Relaxed surfaces of CdGa4Sb4Se (Imm2)

Miller indices refer to the conventional cell with roughly a = 4.3 Å, b = 21.7 Å, c = 6.1 Å. A slab's termination, or an adsorbate's site, needn't be the most stable one. Unless it was free, the lattice is the bulk crystal's, which may come from another functional.

A (100) slab (5 Cd, 20 Ga, 20 Sb and 5 Se atoms), relaxed in r2SCAN:
50
Lattice="6.1554 0 0 0 21.6282 0 0 0 23.0399" pbc="T T F"
Sb 4.463 2.268 6.893
Sb 4.444 6.594 6.922
Sb 4.444 15.035 6.922
Sb 4.463 19.36 6.893
Se 4.925 10.814 7.115
Cd 5.931 0 7.64
Ga 5.739 4.4 7.67
Ga 5.739 17.228 7.67
Ga 5.855 8.632 7.754
Ga 5.855 12.996 7.754
Ga 3.278 2.128 9.249
Ga 3.278 19.501 9.249
Se 1.899 0 9.332
Ga 3.155 6.377 9.284
Cd 3.363 10.814 9.328
Ga 3.155 15.251 9.284
Sb 1.591 4.234 9.361
Sb 1.707 8.596 9.389
Sb 1.707 13.032 9.389
Sb 1.591 17.394 9.361
Cd 0.291 0 11.52
Sb 4.684 2.195 11.52
Ga 0.036 4.375 11.52
Sb 4.631 6.543 11.52
Ga 0.13 8.629 11.52
Se 5.005 10.814 11.52
Ga 0.13 13 11.52
Sb 4.631 15.085 11.52
Ga 0.036 17.253 11.52
Sb 4.684 19.433 11.52
Se 1.899 0 13.708
Sb 1.591 4.234 13.679
Sb 1.707 8.596 13.651
Cd 3.363 10.814 13.712
Sb 1.707 13.032 13.651
Sb 1.591 17.394 13.679
Ga 3.278 2.128 13.791
Ga 3.155 6.377 13.756
Ga 3.155 15.251 13.756
Ga 3.278 19.501 13.791
Ga 5.855 8.632 15.286
Ga 5.855 12.996 15.286
Cd 5.931 0 15.4
Ga 5.739 4.4 15.37
Ga 5.739 17.228 15.37
Se 4.925 10.814 15.924
Sb 4.463 2.268 16.147
Sb 4.444 6.594 16.117
Sb 4.444 15.035 16.117
Sb 4.463 19.36 16.147

A (152) slab (5 Cd, 20 Ga, 20 Sb and 5 Se atoms), relaxed in r2SCAN with the first 10 atoms held:
50
Lattice="10.6246 0 0 3.5108 12.501 0 0 0 23.3387" pbc="T T F"
Sb 9.703 2.456 11.53
Ga 3.501 4.953 11.531
Sb 2.67 0.023 11.642
Ga 7.049 2.581 11.606
Sb 6.155 5.08 11.602
Sb 2.652 7.45 11.599
Ga 10.639 7.477 11.645
Ga 3.544 12.471 11.642
Cd 7.168 9.92 11.736
Se 9.884 9.878 11.809
Sb 6.26 5.162 6.948
Sb 9.805 10.131 6.87
Sb 9.796 2.74 6.964
Sb 2.722 7.755 7.042
Se 6.371 12.446 7.451
Ga 7.29 2.877 7.735
Ga 3.766 5.415 7.748
Ga 10.797 7.882 7.711
Cd 0.222 0.369 7.891
Ga 7.413 10.273 7.87
Ga 10.529 3.755 9.313
Ga 7.01 6.192 9.301
Sb 2.58 3.698 9.354
Ga 3.49 8.704 9.413
Cd 10.634 11.084 9.421
Ga 3.577 1.233 9.455
Sb 6.213 1.248 9.477
Sb 9.671 6.293 9.459
Sb 6.144 8.679 9.475
Se 13.365 11.11 9.643
Sb 6.14 1.187 13.688
Sb 2.583 3.76 13.736
Ga 10.534 3.658 13.775
Sb 9.753 6.184 13.773
Sb 13.25 11.218 13.792
Ga 3.476 1.259 13.853
Ga 7.118 6.189 13.867
Ga 10.605 11.194 13.903
Cd 3.616 8.61 13.972
Se 6.353 8.615 13.986
Ga 0.213 0.412 15.428
Ga 7.325 2.788 15.396
Ga 3.831 5.306 15.439
Ga 7.399 10.316 15.438
Cd 10.964 7.822 15.644
Sb 2.727 0.087 16.141
Sb 9.832 2.702 16.19
Sb 6.33 5.113 16.189
Se 2.905 7.344 16.238
Sb 9.866 10.286 16.28

A (110) slab (3 Cd, 12 Ga, 12 Sb and 3 Se atoms), relaxed in r2SCAN with the first 12 atoms held:
30
Lattice="6.1554 0 0 -3.0777 11.0287 0 0 0 26.7059" pbc="T T F"
Sb -1.623 6.433 11.025
Ga 0.026 8.487 11.436
Se -1.279 10.604 11.86
Ga 3.103 1.692 12.283
Sb 1.455 3.746 12.695
Ga 2.997 5.865 13.119
Sb 1.531 8.016 13.549
Cd 3.235 10.179 13.982
Sb 4.609 1.313 14.415
Ga -0.081 3.464 14.846
Sb 4.532 5.583 15.27
Ga 0.026 7.637 15.681
Se 1.646 0.465 7.603
Ga -1.081 8.896 7.765
Sb 1.224 4.603 8.158
Ga 2.601 2.414 8.589
Sb 1.394 8.86 9.189
Ga 2.589 6.545 9.256
Cd -2.984 10.945 9.715
Sb 4.638 2.149 10.188
Ga -0.038 4.33 10.54
Se -1.35 9.718 16.206
Ga 3.165 0.799 16.604
Sb 1.632 2.955 16.872
Ga 3.13 5.142 17.448
Sb 1.208 6.941 17.971
Cd 2.661 9.57 17.989
Ga -0.399 2.899 18.512
Sb 4.34 0.711 19
Sb -0.99 5.347 19.31
